Relaxed structures: BaSnO3/LaScO3 on BaSn0.5Ge0.5O3(001)

Each layer is strained to the substrate's lattice, and an alloy is one ordered cell. In a superlattice, the layers' middles were held while the interfaces relaxed.

Bulk BaSnO3, strained in its (001) plane, started from a⁻a⁻c⁺ tilts (BaSnO3), relaxed in r2SCAN:
{"group": "Pnma", "cell": {"a": 5.692, "b": 8.406, "c": 5.692}, "sites": [["Ba", "4c", 0.0001, 0.25, 0.5], ["O", "4c", 0, 0.25, 0.9998], ["O", "8d", 0.2495, 0.5001, 0.7495], ["Sn", "4a", 0, 0, 0]]}

Bulk BaSnO3, strained in its (001) plane, started from a⁻a⁻c⁻ tilts (BaSnO3), relaxed in r2SCAN:
{"group": "C2/c", "cell": {"a": 10.166, "b": 5.692, "c": 5.692, "beta": 124.05}, "sites": [["Ba", "4e", 0, 0.25, 0.75], ["O", "4e", 0, 0.2501, 0.25], ["O", "8f", 0.2499, 0.0176, 0.2323], ["Sn", "4d", 0.25, 0.25, 0.5]]}

A superlattice of the two layers (11 Ba, 13 La, 72 O, 13 Sc and 11 Sn atoms), relaxed in r2SCAN:
120
Lattice="5.692 0 0 0 5.692 0 0 -0.0017 49.6379" pbc="T T T"
Sn 5.661 0.023 -0.001
Sc 2.883 2.877 0.025
O 4.039 1.194 0.123
O 4.514 4.055 0.11
O 0.142 0.013 2.098
Ba 5.68 2.828 2.132
O 2.726 2.857 2.132
Ba 2.863 5.676 2.137
O 4.354 1.493 4.166
Sn 2.836 2.841 4.205
O 4.196 4.346 4.166
Sn 0.013 5.687 4.223
O 1.516 1.321 4.279
O 1.327 4.173 4.279
O 2.876 2.845 6.317
Ba 5.691 2.839 6.317
Ba 2.848 5.685 6.318
O 5.663 5.691 6.327
Sn 0 -0.001 8.423
O 4.169 1.322 8.424
O 1.323 1.522 8.422
Sn 2.846 2.845 8.423
O 4.369 4.168 8.424
O 1.523 4.368 8.422
O 0.001 -0.001 10.529
Ba 2.846 -0.001 10.529
Ba 0 2.845 10.529
O 2.845 2.845 10.529
Sn 0 -0.001 12.634
O 1.523 1.322 12.635
O 4.369 1.522 12.634
Sn 2.846 2.845 12.634
O 1.323 4.168 12.635
O 4.169 4.368 12.634
Ba 0 2.845 14.74
O 2.847 2.845 14.74
Ba 2.846 5.691 14.74
O 5.691 5.691 14.74
Sn 5.691 0 16.842
O 1.321 1.522 16.836
Sn 2.838 2.848 16.841
O 1.516 4.368 16.818
O 4.174 1.334 16.866
O 4.357 4.178 16.861
Ba 2.839 0.01 18.947
Ba 5.686 2.856 18.918
O 2.783 2.856 18.953
O 0.042 5.67 18.953
O 4.452 1.612 20.915
Sn 5.667 -0.001 21.06
Sn 2.848 2.845 21.057
O 1.244 4.1 21.133
O 4.009 4.506 21.081
O 1.631 1.19 21.206
O 5.403 0.019 23.109
O 3 2.677 23.099
La 2.913 0.124 23.216
Ba 0.008 2.869 23.187
O 1.828 4.618 24.859
O 1.183 1.67 25.094
Sc 2.826 2.824 25.229
Sc 0.073 5.649 25.229
O 4.011 1.108 25.439
O 4.56 3.98 25.582
La 5.682 2.606 27.239
La 2.912 5.473 27.196
O 0.519 0.085 27.261
O 2.349 3.041 27.253
O 4.025 1.159 28.821
O 4.544 3.992 28.874
Sc 2.871 2.849 29.282
Sc 0 5.677 29.28
O 1.178 1.677 29.676
O 1.682 4.516 29.717
La 2.79 0.219 31.308
O 3.404 2.67 31.315
La 0.067 3.066 31.3
O 5.141 5.529 31.315
O 1.17 1.679 32.921
O 1.676 4.525 32.921
Sc 0 -0.002 33.346
Sc 2.846 2.844 33.346
O 4.016 1.163 33.77
O 4.522 4.009 33.77
O 0.551 0.163 35.382
La 5.635 2.621 35.382
O 2.295 3.009 35.382
La 2.903 5.467 35.382
O 4.016 1.163 36.994
O 4.522 4.009 36.994
Sc 0 -0.002 37.419
Sc 2.846 2.844 37.419
O 1.17 1.679 37.844
O 1.676 4.525 37.844
La 2.789 0.222 39.455
O 3.397 2.68 39.455
La 0.057 3.068 39.455
O 5.141 5.526 39.455
O 1.171 1.682 41.068
O 1.673 4.528 41.067
Sc 5.69 0.003 41.485
Sc 2.846 2.849 41.487
O 4.019 1.172 41.922
O 4.517 4.019 41.924
O 0.547 0.171 43.52
La 5.633 2.627 43.529
O 2.296 3.019 43.521
La 2.902 5.473 43.528
O 3.995 1.15 45.166
O 4.546 3.993 45.181
Sc 0.02 0.005 45.542
Sc 2.823 2.855 45.557
O 1.139 1.712 45.964
O 1.703 4.564 45.96
La 2.81 0.23 47.601
O 3.308 2.71 47.576
La 5.685 3.044 47.599
O 5.226 5.588 47.577
O 1.209 1.611 49.28
O 1.589 4.493 49.28
